Relaxed structures: InAs0.8125P0.1875/InAs on AlAs0.0625Sb0.9375(001)

Each layer is strained to the substrate's lattice, and an alloy is one quasirandom cell.

Bulk InAs0.8125P0.1875, strained in its (001) plane (InAs0.8125P0.1875), relaxed in r2SCAN+rVV10:
{"group": "Pmm2", "cell": {"a": 8.673, "b": 8.673, "c": 11.913}, "sites": [["As", "1a", 0, 0, 0.4378], ["As", "1c", 0.5, 0, 0.4377], ["As", "1c", 0.5, 0, 0.9371], ["As", "1d", 0.5, 0.5, 0.4373], ["As", "1d", 0.5, 0.5, 0.9371], ["As", "4i", 0.2473, 0.251, 0.1865], ["As", "4i", 0.2474, 0.2508, 0.6885], ["In", "2e", 0.2441, 0, 0.8146], ["In", "2e", 0.2492, 0, 0.3114], ["In", "2f", 0.2445, 0.5, 0.3145], ["In", "2f", 0.2447, 0.5, 0.8155], ["In", "2g", 0, 0.2499, 0.0566], ["In", "2g", 0, 0.2549, 0.5596], ["In", "2h", 0.5, 0.2503, 0.5645], ["In", "2h", 0.5, 0.2507, 0.0634], ["P", "1a", 0, 0, 0.9377], ["P", "1b", 0, 0.5, 0.4374], ["P", "1b", 0, 0.5, 0.9379]]}

A superlattice of the two layers (44 As, 48 In and 4 P atoms), relaxed in r2SCAN:
96
Lattice="8.6734 0 0 0 8.6734 0 0 0 35.9735" pbc="T T T"
In 4.337 0 0.725
In 0 4.349 0.744
In 4.337 4.337 0.725
In 0 8.661 0.744
As 2.175 4.347 2.241
As 6.498 4.347 2.241
As 2.175 8.663 2.241
As 6.498 8.663 2.241
In 2.167 2.168 3.728
In 6.506 2.168 3.728
In 2.209 6.505 3.766
In 6.465 6.505 3.766
As 0 2.168 5.239
As 4.337 2.168 5.223
As 0 6.505 5.235
P 4.337 6.505 5.22
In 0 4.34 6.745
In 4.337 4.381 6.677
In 4.337 8.629 6.677
In 0 8.67 6.745
As 2.193 4.343 8.217
As 6.481 4.343 8.217
As 2.193 8.667 8.217
As 6.481 8.667 8.217
In 2.222 2.168 9.717
In 6.451 2.168 9.717
In 2.217 6.505 9.728
In 6.457 6.505 9.728
As 0 2.168 11.175
P 4.337 2.168 11.183
As 0 6.505 11.174
P 4.337 6.505 11.185
In 4.337 0.001 12.596
In 4.337 4.336 12.596
In 0 4.343 12.679
In 0 8.667 12.679
As 2.195 4.346 14.143
As 6.479 4.346 14.143
As 2.194 8.664 14.143
As 6.479 8.664 14.143
In 2.182 2.168 15.63
In 6.492 2.168 15.63
In 2.229 6.505 15.67
In 6.445 6.505 15.67
As 0 2.168 17.122
As 4.337 2.168 17.148
As 0 6.505 17.112
P 4.337 6.505 17.148
In 0 4.342 18.624
In 4.337 4.378 18.606
In 4.337 8.632 18.606
In 0 8.668 18.624
As 2.173 4.345 20.123
As 6.5 4.345 20.123
As 2.173 8.665 20.123
As 6.5 8.665 20.123
In 2.176 2.168 21.622
In 6.498 2.168 21.622
In 2.167 6.505 21.639
In 6.506 6.505 21.64
As 0 2.168 23.126
As 4.337 2.168 23.14
As 0 6.505 23.146
As 4.337 6.505 23.145
In 0 0.004 24.645
In 4.337 0.001 24.649
In 0 4.333 24.645
In 4.337 4.336 24.649
As 2.168 0.001 26.155
As 6.506 0.001 26.155
As 2.168 4.335 26.155
As 6.506 4.335 26.155
In 2.168 2.168 27.664
In 6.505 2.168 27.664
In 2.168 6.505 27.662
In 6.505 6.505 27.662
As 0 2.168 29.17
As 4.337 2.168 29.171
As 0 6.505 29.17
As 4.337 6.505 29.172
In 0 0 30.676
In 4.337 0.001 30.68
In 0 4.336 30.676
In 4.337 4.335 30.68
As 2.167 0.002 32.185
As 6.507 0.002 32.185
As 2.167 4.335 32.185
As 6.507 4.335 32.185
In 2.16 2.168 33.697
In 6.514 2.168 33.697
In 2.165 6.505 33.688
In 6.508 6.505 33.688
As 0 2.168 35.219
As 4.337 2.168 35.193
As 0 6.505 35.196
As 4.337 6.505 35.19
